Relaxed point defects in CaGa2Rh3 (P6/mmm)

Each is one defect in a periodic cell, named by the atoms that it adds and removes. Nearby atoms may have rearranged, and its site needn't be the most stable one. Unless it was free, the lattice is the bulk crystal's, which may come from another functional.

One Ca vacancy (Ca8Ga18Rh27), relaxed in r2SCAN:
53
Lattice="-8.3807 -4.8386 0 8.3807 -4.8386 0 0 0 11.3719" pbc="T T T"
Ga 0 -6.62 0
Ca -2.794 -4.839 0
Ca 2.794 -4.839 0
Ga -5.733 -3.31 0
Ga 5.733 -3.31 0
Ga 0 -3.058 0
Ga -2.648 -1.529 0
Ga 2.648 -1.529 0
Rh -1.492 -7.092 1.914
Rh 1.492 -7.092 1.914
Rh -5.396 -4.839 1.914
Rh 0 -4.839 1.858
Rh 5.396 -4.839 1.914
Rh -1.492 -2.585 1.914
Rh 1.492 -2.585 1.914
Rh -4.19 -2.419 1.858
Rh 4.19 -2.419 1.858
Ca 0 0 2.767
Ga 0 -6.491 3.792
Ga -5.621 -3.245 3.792
Ga 0 -3.187 3.792
Ga 5.621 -3.245 3.792
Ga -2.76 -1.593 3.792
Ga 2.76 -1.593 3.792
Ca -2.794 -4.839 3.851
Ca 2.794 -4.839 3.851
Rh -1.462 -7.145 5.686
Rh 1.462 -7.145 5.686
Rh -5.456 -4.839 5.686
Rh 0 -4.839 5.686
Rh 5.456 -4.839 5.686
Rh -1.462 -2.532 5.686
Rh 1.462 -2.532 5.686
Rh -4.19 -2.419 5.686
Rh 4.19 -2.419 5.686
Ca -2.794 -4.839 7.521
Ca 2.794 -4.839 7.521
Ga 0 -6.491 7.58
Ga -5.621 -3.245 7.58
Ga 0 -3.187 7.58
Ga 5.621 -3.245 7.58
Ga -2.76 -1.593 7.58
Ga 2.76 -1.593 7.58
Ca 0 0 8.605
Rh -1.492 -7.092 9.458
Rh 1.492 -7.092 9.458
Rh -5.396 -4.839 9.458
Rh 0 -4.839 9.514
Rh 5.396 -4.839 9.458
Rh -1.492 -2.585 9.458
Rh 1.492 -2.585 9.458
Rh -4.19 -2.419 9.514
Rh 4.19 -2.419 9.514
